Relaxed structures: amorphous Zn51Si20Sn17Ga12 oxide

A learned potential made each cell by melting and quenching, and DFT then relaxed it at 0 K.

A cell of the glass, with its volume free (Ga4O57Si8Sn7Zn21), relaxed in r2SCAN+rVV10:
97
Lattice="10.6956 0 0 0 10.6956 0 0 0 10.6956" pbc="T T T"
Sn 10.376 7.695 0.146
O 5.671 4.433 0.395
Zn 3.62 4.881 0.396
O 0.015 9.908 0.427
O 9.687 2.75 0.545
O 6.429 9.12 0.513
O 2.863 9.326 0.672
Si 2.894 7.711 0.904
Zn 6.177 0.344 1.119
Zn 9.615 4.64 1.186
O 1.342 7.22 1.199
Sn 1.491 10.498 1.647
O 2.786 4.052 1.816
Zn 7.855 8.958 1.796
O 2.93 1.212 1.936
O 9.447 7.906 1.924
Zn 1.397 2.82 2.036
Zn 9.147 1.433 2.053
O 5.461 2.177 2.139
Sn 6.477 3.944 2.189
O 3.879 7.419 2.154
O 7.729 0.142 2.337
O 0.336 1.278 2.4
O 8.029 5.291 2.502
O 0.027 4.312 2.72
Si 4.263 1.321 2.856
O 4.913 10.506 2.956
O 7.963 2.797 3.138
Zn 0.424 7.869 3.147
Zn 3.603 9.079 3.18
O 1.663 9.383 3.297
O 5.269 4.975 3.372
Zn 5.285 6.907 3.446
Zn 8.315 7.002 3.454
O 6.769 8.176 3.471
Zn 3.641 4.03 3.589
O 1.564 6.321 3.76
Zn 8.94 4.255 4.01
Si 0.868 4.901 3.997
Zn 6.677 10.093 4.006
O 3.947 2.016 4.284
O 1.942 3.792 4.464
O 9.71 7.712 4.525
O 4.03 7.941 4.781
Zn 7.529 2.026 4.853
O 10.375 4.934 5.13
Zn 2.326 7.248 5.26
O 8.15 0.345 5.356
O 6.015 2.974 5.64
O 5.446 10.523 5.781
Zn 1.877 2.505 5.939
O 6.559 5.658 5.879
O 8.318 3.663 6.049
Ga 4.575 1.84 6.131
Zn 9.866 0.676 6.233
Ga 4.385 9.046 6.216
O 0.008 2.329 6.289
O 2.927 0.934 6.546
Si 6.793 4.161 6.466
O 0.977 6.981 6.516
Sn 9.85 7.742 6.483
O 3.554 3.465 6.676
O 7.909 8.321 6.666
Zn 7.202 10.124 6.762
O 2.617 9.092 6.933
Sn 10.176 4.167 7.037
Ga 6.739 7.009 7.072
O 10.207 9.695 7.077
O 9.244 6.001 7.411
O 5.221 7.989 7.421
Si 2.627 10.539 7.718
O 3.359 5.961 7.756
O 5.413 1.706 7.925
O 1.339 4.247 7.877
Si 2.963 4.372 7.882
O 6.52 4.279 8.075
Zn 1.997 7.313 8.11
O 6.636 10.176 8.631
O 3.985 10.271 8.594
O 1.452 0.332 8.663
O 9.245 3.699 8.778
Si 5.312 0.395 8.909
Zn 4.71 6.859 8.937
O 9.371 1.053 9.049
O 6.786 6.867 9.031
Zn 8.33 5.54 9.112
Sn 10.466 10.068 9.082
O 0.737 8.177 9.186
O 3.723 3.865 9.296
Sn 5.654 3.118 9.521
Ga 7.15 8.648 9.629
O 8.972 8.696 9.616
Si 8.982 2.439 9.79
O 7.412 2.475 10.216
O 5.195 1.156 10.334
O 3.464 6.762 10.373
O 9.559 5.915 10.527

A cell of the glass, with its volume free (Ga6O60Si8Sn7Zn21), relaxed in r2SCAN+rVV10:
102
Lattice="10.7029 0 0 0 10.7029 0 0 0 10.7029" pbc="T T T"
O 7.834 5.309 0.049
Si 6.231 5.279 0.208
O 3.386 10.337 0.247
O 1.786 3.009 0.281
Zn 3.792 2.949 0.39
Si 1.227 4.528 0.368
O 1.532 8.52 0.398
O 6.91 8.273 0.591
O 8.203 0.087 0.837
Zn 0.749 1.519 0.942
O 5.617 0.709 1.036
O 9.903 7.209 1.006
Zn 9.434 5.336 1.449
O 4.158 7.992 1.425
Sn 8.611 8.768 1.553
O 5.661 5.598 1.732
Si 7.018 0.616 1.821
O 0.846 5.055 1.845
Sn 2.746 9.298 2.004
O 1.626 0.219 2.223
O 3.659 2.92 2.285
Sn 5.933 7.596 2.275
O 10.274 1.672 2.481
O 7.294 1.903 2.7
O 6.992 9.957 2.808
O 8.567 4.493 2.864
O 7.822 7.303 2.908
O 9.842 9.278 3.031
Zn 4.471 4.306 3.214
O 1.967 7.981 3.254
Zn 2.959 1.575 3.411
Zn 1.339 6.038 3.378
Sn 8.933 2.715 3.59
O 4.008 10.376 3.673
Sn 0.179 0.154 3.789
Zn 7.406 5.511 3.96
O 5.289 7.719 4.139
O 3.059 5.435 4.301
Zn 3.416 7.497 4.445
O 5.764 4.564 4.544
Ga 7.757 10.254 4.469
Zn 9.943 7.928 4.61
O 9.105 0.788 4.662
O 10.642 6.178 4.723
O 1.742 0.838 4.849
O 4.788 1.921 4.78
O 10.49 3.228 4.847
Si 4.678 0.315 5.026
O 7.897 2.939 5.397
O 8.327 8.834 5.482
O 0.272 9.472 5.471
O 6.203 10.525 5.48
Zn 6.512 7.944 5.637
O 7.475 6.286 5.724
Sn 6.011 3.141 5.929
Ga 3.358 5.042 6.082
O 2.82 8.37 6.066
Ga 2 10.052 6.107
Sn 10.679 4.725 6.151
O 3.82 0.123 6.435
Zn 9.393 2.123 6.36
O 4.482 6.244 6.935
Zn 9.443 9.704 6.859
O 4.273 3.651 6.987
O 1.732 5.3 6.951
Si 7.778 5.819 7.216
Ga 4.052 7.982 7.341
O 5.757 8.67 7.312
O 10.189 0.712 7.361
O 9.394 5.683 7.358
O 6.023 1.661 7.484
O 10.289 3.328 7.558
O 6.886 4.447 7.563
Ga 6.318 10.489 7.597
Zn 3.731 1.816 7.669
O 1.528 10.181 8.035
O 1.915 2.044 8.073
Si 0.793 0.966 8.306
Zn 5.159 5.094 8.347
O 8.04 10.057 8.286
O 7.604 6.901 8.414
Zn 1.712 6.332 8.552
O 3.128 7.764 8.919
Zn 6.45 2.565 9.208
O 0.126 7.222 9.214
Zn 9.675 3.14 9.311
Zn 6.511 8.186 9.348
Zn 9.191 6.06 9.41
O 5.546 10.071 9.37
Zn 2.391 9.438 9.53
O 8.197 2.014 9.628
Ga 8.887 0.266 9.745
O 4.397 1.695 9.668
O 0.045 1.038 9.814
O 5.418 6.359 9.91
O 5.521 3.901 10.329
O 10.428 4.586 10.342
O 2.333 5.463 10.288
Si 4.769 0.305 10.423
O 9.732 9.297 10.445
Zn 3.63 6.865 10.645
Si 0.066 8.054 10.593

A cell of the glass, with its volume free (Ga4O59Si9Sn7Zn21), relaxed in r2SCAN+rVV10:
100
Lattice="10.8741 0 0 0 10.8741 0 0 0 10.8741" pbc="T T T"
O 10.519 0.931 0.001
O 9.157 7.274 0.049
O 6.169 7.181 0.077
Zn 6.465 9.274 0.155
O 3.25 6.925 0.331
Zn 0.769 10.265 0.34
O 9.847 4.752 0.417
Si 2.281 5.668 0.669
O 3.119 4.298 1.092
Zn 2.995 8.659 1.302
Zn 6.853 3.521 1.485
O 4.261 0.126 1.609
Zn 10.173 6.964 1.617
O 1.172 6.185 1.683
Zn 9.688 1.29 1.766
O 7.228 5.452 1.808
O 9.51 9.982 1.804
O 8.609 2.936 1.923
Si 9.798 4.055 1.901
O 7.112 8.744 1.876
O 7.292 0.434 2.002
Sn 5.978 6.989 2.061
O 0.239 3.156 2.168
O 1.435 9.755 2.179
Ga 5.588 0.927 2.542
O 5.328 2.824 2.465
Si 8.018 9.935 2.491
O 4.449 8.214 2.597
Zn 2.744 0.165 2.834
O 9.687 5.275 2.976
Sn 3.536 3.833 3.124
O 4.533 5.618 3.08
O 2.565 2.04 3.254
O 10.537 7.715 3.365
O 10.609 0.882 3.497
Sn 10.675 9.699 3.548
Zn 0.936 6.256 3.714
Zn 7.933 5.589 3.752
O 1.807 4.536 4.034
Sn 0.726 2.617 4.064
O 6.644 7.036 4.075
O 8.382 9.677 4.065
O 5.741 0.846 4.375
Sn 4.297 7.169 4.36
Zn 6.059 2.729 4.61
O 7.623 3.763 4.556
O 2.389 7.842 4.654
O 3.074 10.476 4.751
O 4.256 3.286 5.011
Zn 7.1 8.684 5.173
O 10.208 3.423 5.431
O 0.586 9.636 5.379
Zn 3.248 1.558 5.482
Si 2.153 9.295 5.451
O 5.059 8.584 5.605
Zn 5.102 10.512 5.695
O 1.459 2.015 5.825
Si 8.672 3.746 5.794
O 4.166 6.158 6.077
O 8.592 5.329 6.28
Zn 4.024 4.334 6.617
O 6.949 10.021 6.755
O 4.343 0.887 7.038
O 8.134 2.767 6.987
O 2.712 9.131 7.001
Zn 0.731 3.211 7.094
Ga 3.984 7.686 7.112
Zn 8.043 0.624 7.418
O 2.216 4.433 7.506
O 5.376 3.321 7.689
Si 8.978 5.846 7.775
O 9.033 7.454 7.783
Si 4.991 1.784 8.202
O 10.362 5.12 8.207
O 5.409 7.749 8.244
O 9.69 0.475 8.317
O 2.573 7.017 8.356
Ga 6.262 9.386 8.369
O 6.535 1.341 8.627
Si 2.521 5.435 8.716
Sn 7.229 3.305 8.813
O 7.815 5.284 8.817
Zn 2.044 8.888 8.888
O 0.442 2.612 8.985
O 4.01 5.1 9.271
Si 10.09 1.55 9.428
Sn 9.393 8.518 9.417
O 4.051 1.917 9.543
O 7.752 9.516 9.518
O 8.95 2.724 9.705
O 0.315 9.056 9.688
Ga 10.651 4.201 9.769
Zn 4.705 6.848 9.82
O 5.245 9.986 9.777
O 1.527 5.196 10.065
Zn 3.927 0.263 10.549
Zn 4.348 3.614 10.505
O 6.297 3.766 10.525
O 2.576 9.768 10.551
Zn 7.76 5.898 10.762

A cell of the glass, with its volume free (Ga6O60Si8Sn7Zn21), relaxed in r2SCAN+rVV10:
102
Lattice="10.7602 0 0 0 10.7602 0 0 0 10.7602" pbc="T T T"
O 1.378 1.788 0.103
Si 4.847 4.151 0.124
O 9.297 6.915 0.167
Zn 6.23 8.539 0.209
O 10.112 0.103 0.435
Zn 8.902 3.324 0.582
Zn 0.078 7.968 0.551
O 3.459 8.309 0.558
O 5.374 2.76 0.804
Sn 1.667 4.335 0.821
O 7.668 1.781 1.069
Zn 4.806 10.663 1.147
O 7.998 4.812 1.294
O 4.989 5.278 1.323
O 10.644 3.772 1.424
O 2.982 0.182 1.528
Si 8.595 6.296 1.535
Si 2.045 1.473 1.566
Zn 3.89 6.783 1.723
O 7.217 7.094 1.886
O 5.651 9.123 1.867
Si 6.37 2.211 1.968
O 0.54 9.015 2.047
O 2.111 5.813 2.101
Zn 2.442 9.121 2.125
O 2.643 2.867 2.168
Sn 9.931 0.049 2.501
O 8.61 9.344 2.554
O 5.612 0.958 2.667
Zn 6.435 5.2 2.654
O 0.955 1.228 2.78
O 9.592 6.406 2.83
Ga 7.008 8.617 2.956
O 6.598 3.24 3.206
Zn 10.222 3.275 3.152
O 3.623 7.991 3.261
O 9.059 1.675 3.363
Zn 10.329 8.199 3.601
Ga 1.793 5.592 3.921
Ga 2.071 2.311 4.157
O 1.058 3.87 4.35
O 7.009 5.97 4.32
O 10.53 10.117 4.289
Ga 4.989 0.944 4.434
O 9.047 4.127 4.418
Si 4.423 8.701 4.478
O 0.963 7.087 4.585
O 6.058 8.57 4.564
O 3.933 10.241 4.626
Ga 8.849 5.996 4.665
O 3.828 2.346 4.775
Sn 7.792 2.65 4.821
O 3.358 5.473 4.946
O 6.62 1.086 5.33
O 9.152 7.815 5.251
O 1.334 1.363 5.733
O 3.719 8.043 5.847
Sn 10.351 0.26 5.985
Zn 10.489 3.719 6.03
O 9.277 2.03 6.13
Zn 4.524 3.662 6.095
Zn 6.382 5.71 6.063
O 6.523 3.708 6.242
Si 3.369 6.469 6.242
O 9.936 5.553 6.297
Zn 7.521 8.558 6.331
Sn 0.116 7.305 6.438
O 0.832 9.308 6.719
Zn 2.789 9.566 6.873
O 8.799 10.204 6.916
O 4.669 5.902 7.044
Ga 7.246 0.483 7.054
O 1.988 6.472 7.112
O 7.369 6.833 7.224
O 6.183 9.77 7.214
Sn 2.136 1.942 7.547
O 3.453 0.506 7.561
O 3.351 3.508 7.588
O 0.7 3.295 7.664
O 9.939 7.755 8.243
Zn 6.992 3.634 8.255
O 7.062 1.718 8.384
Zn 2.433 4.947 8.628
O 3.511 8.854 8.63
Zn 0.283 9.35 8.648
Zn 4.894 10.231 8.553
O 0.529 0.536 8.734
O 8.513 4.699 8.944
Zn 5.253 6.327 8.879
Sn 8.403 6.673 8.926
Zn 10.304 4.034 8.993
O 5.696 4.471 9.538
O 3.413 6.434 9.583
O 6.683 7.311 9.713
Si 2.9 7.958 9.824
O 9.688 2.345 9.868
O 0.913 5.057 9.889
O 1.294 8.252 9.882
Zn 7.103 1.094 10.14
Si 10.753 1.175 10.161
O 5.789 10.459 10.249
O 3.292 3.904 10.488

A cell of the glass, with its volume free (Ga4O57Si8Sn7Zn21), relaxed in r2SCAN+rVV10:
97
Lattice="10.6087 0 0 0 10.6087 0 0 0 10.6087" pbc="T T T"
O 0.002 4.75 0.847
O 4.974 9.336 0.816
O 7.824 8.531 0.989
O 5.065 6.492 1.057
Zn 0.83 9.106 1.247
O 3.336 1.682 1.342
O 5.904 3.395 1.373
Ga 0.974 6.331 1.352
O 8.288 5.536 1.526
Zn 9.329 0.854 1.631
O 8.85 2.855 1.828
Si 9.425 4.391 1.9
Zn 6.49 9.671 1.944
O 2.404 7.943 2
O 10.417 7.484 2.142
O 2.209 5.28 2.21
Sn 6.346 5.38 2.203
O 0.319 0.049 2.289
Ga 3.671 6.383 2.307
O 7.523 0.611 2.417
Ga 8.595 7.5 2.352
Zn 1.926 1.083 2.542
Zn 3.978 3.017 2.704
Sn 7.118 2.382 3.114
O 3.288 10.182 3.166
O 4.573 4.927 3.298
O 6.994 6.992 3.253
O 10.073 4.603 3.39
Si 2.88 8.638 3.412
O 8.811 8.986 3.641
O 7.188 4.28 3.663
Zn 1.387 4.379 3.734
O 2.274 2.642 3.76
O 4.083 7.584 3.788
O 5.317 2.009 3.959
Zn 0.068 9.588 4.086
O 6.2 9.458 4.191
Zn 4.721 0.14 4.296
O 1.735 8.577 4.532
Zn 8.735 4.313 4.835
Zn 5.831 7.381 4.785
Si 7.716 9.32 4.775
O 8.062 2.414 5.049
O 0.363 0.57 5.126
Zn 3.981 5.246 5.258
Zn 1.962 1.555 5.402
O 2.011 5.423 5.361
O 8.214 10.584 5.63
Zn 1.351 7.201 5.849
O 3.782 0.755 5.898
O 10.237 8.032 5.878
O 7.652 8.129 5.94
Zn 5.046 2.306 5.957
Si 7.934 1.42 6.312
O 9.843 4.832 6.287
O 5.139 6.452 6.267
Zn 1.076 4.283 6.652
Zn 10.363 10.489 6.741
O 4.506 3.954 6.754
Si 9.012 7.975 6.891
O 6.469 1.385 7.039
O 1.728 2.579 7.071
O 7.398 4.607 7.2
O 9.092 1.59 7.454
Zn 3.334 10.474 7.498
Si 8.883 5.098 7.596
O 1.359 10.242 7.827
Sn 5.638 5.359 7.92
O 8.965 6.701 7.881
O 1.748 7.465 7.903
O 9.205 9.288 7.857
Zn 3.411 3.194 8.23
Zn 6.008 0.225 8.543
O 2.041 4.82 8.525
Zn 1.356 1.415 8.655
O 9.591 4.246 8.779
O 3.288 1.391 8.946
Si 2.433 6.369 8.923
O 4.034 6.577 8.908
O 4.365 9.581 8.869
Ga 1.285 8.899 9.093
O 6.819 9.207 9.12
O 6.573 6.518 9.24
Sn 9.046 2.297 9.345
O 4.982 3.88 9.403
O 7.43 3.205 9.849
Zn 0.708 4.18 9.789
Sn 5.363 7.929 9.94
Sn 8.621 9.204 9.855
O 0.319 2.272 9.97
O 5.645 1.329 10.222
O 10.436 8.564 10.18
O 8.811 0.541 10.325
O 1.774 6.709 10.338
Si 5.931 2.941 10.355
O 2.11 9.828 10.5
Sn 3.828 0.279 10.603

A cell of the glass, with its volume free (Ga6O60Si8Sn7Zn21), relaxed in r2SCAN+rVV10:
102
Lattice="10.7763 0 0 0 10.7763 0 0 0 10.7763" pbc="T T T"
O 4.115 4.738 0.043
O 3.243 9.881 0.039
Si 7.911 10.116 0.147
Sn 4.737 0.503 0.329
Zn 10.237 4.681 0.395
Sn 5.073 6.522 0.371
O 6.815 5.48 0.551
O 0.786 0.16 0.653
O 0.191 2.741 0.677
Si 1.738 9.612 0.722
Sn 2.338 5.3 0.796
Ga 8.113 7.028 0.844
O 5.559 2.331 0.983
O 6.367 7.889 1.089
Sn 7.235 3.448 1.346
O 3.348 6.938 1.335
O 3.322 1.377 1.626
Zn 1.477 1.689 1.761
O 7.698 10.212 1.808
O 0.716 5.463 1.91
O 8.889 4.4 1.964
O 5.115 10.462 2.175
O 8.466 1.858 2.321
O 2.837 3.983 2.333
O 1.786 9.308 2.322
Ga 4.304 2.824 2.395
O 9.113 7.237 2.384
Zn 10.105 2.864 2.547
Ga 5.945 8.915 2.54
O 5.919 3.786 2.94
Si 8.313 0.399 3.011
Zn 2.765 7.826 3.188
Zn 3.774 0.197 3.42
Zn 9.637 5.534 3.384
O 9.644 10.283 3.386
O 4.696 7.879 3.485
O 0.937 1.309 3.629
Ga 1.645 4.734 3.602
O 7.045 5.947 3.92
O 0.06 3.893 4.018
Sn 9.077 8.315 4.051
O 7.024 8.691 4.057
O 4.093 2.024 4.152
Sn 0.904 10.172 4.23
Si 6.275 4.581 4.311
O 2.246 6.319 4.316
O 7.49 0.63 4.399
O 0.307 8.314 4.494
O 2.864 9.818 4.595
Sn 5.813 7.226 4.996
O 4.956 5.148 5.084
O 9.51 6.469 5.136
O 2.618 3.93 5.247
Zn 0.713 2.375 5.306
O 7.218 3.749 5.342
Si 3.491 2.564 5.586
Zn 8.087 1.929 5.675
Ga 3.202 5.74 5.793
O 8.779 9.027 5.921
Zn 7.146 9.922 5.857
Zn 8.235 5.652 6.247
Zn 3.699 9.296 6.244
O 0.501 10.468 6.219
O 2.338 1.629 6.266
O 9.817 2.548 6.258
O 4.19 7.356 6.253
Zn 10.35 7.903 6.363
O 5.418 10.124 6.522
O 4.647 2.644 6.71
O 6.779 6.814 6.7
Zn 6.338 3.545 7.127
O 7.166 1.704 7.446
O 0.505 4.351 7.506
Zn 5.375 0.862 7.632
Si 9.931 3.448 7.61
O 2.788 5.627 7.61
O 8.649 4.465 7.711
Si 0.931 9.951 7.681
O 2.507 9.447 7.771
Zn 5.213 6.502 7.875
O 0.019 8.618 8.073
Zn 2.53 1.478 8.246
Si 1.799 4.66 8.45
O 5.846 4.703 8.558
O 0.916 0.424 8.759
O 9.966 2.497 8.901
O 2.541 3.298 8.906
Zn 8.017 1.719 9.127
O 4.361 1.386 9.259
Zn 4.499 3.463 9.374
Zn 7.703 4.956 9.427
O 4.593 7.405 9.441
Zn 2.994 8.448 9.374
Zn 10.28 7.843 9.835
O 1.263 5.359 9.857
Ga 10.661 1.274 10.18
O 8.946 0.455 10.319
O 7.827 3.211 10.287
O 9.231 6.154 10.294
O 6.46 10.521 10.29
O 1.253 8.378 10.542
O 8.575 8.661 10.614
